Relaxed crystal structures

CrNi7C (F-43m), relaxed in PBE:
{"group": "F-43m", "cell": {"a": 7.28}, "sites": [["Cr", "4a", 0, 0, 0], ["Ni", "4b", 0.5, 0.5, 0.5], ["Ni", "24g", 0.5066, 0.25, 0.25], ["C", "4c", 0.25, 0.25, 0.25]]}

CrNi6As (Fm-3m), relaxed in PBE:
{"group": "Fm-3m", "cell": {"a": 7.149}, "sites": [["Cr", "4a", 0, 0, 0], ["As", "4b", 0.5, 0.5, 0.5], ["Ni", "24d", 0, 0.25, 0.25]]}

CrPd7C (I4mm), relaxed in PBE:
{"group": "I4mm", "cell": {"a": 5.627, "c": 8.194}, "sites": [["Cr", "2a", 0, 0, 0.01], ["C", "2a", 0, 0, 0.2732], ["Pd", "2a", 0, 0, 0.5146], ["Pd", "4b", 0, 0.5, 0.0125], ["Pd", "8c", 0.2546, 0.2546, 0.2609]]}

Li5Cr2As4 (I-4), relaxed in PBE:
{"group": "I-4", "cell": {"a": 6.049, "c": 11.482}, "sites": [["Cr", "2a", 0, 0, 0], ["Cr", "2c", 0, 0.5, 0.25], ["Li", "2b", 0, 0, 0.5], ["Li", "4e", 0, 0, 0.259], ["Li", "4f", 0, 0.5, 0.5378], ["As", "8g", 0.204, 0.2639, 0.1199]]}
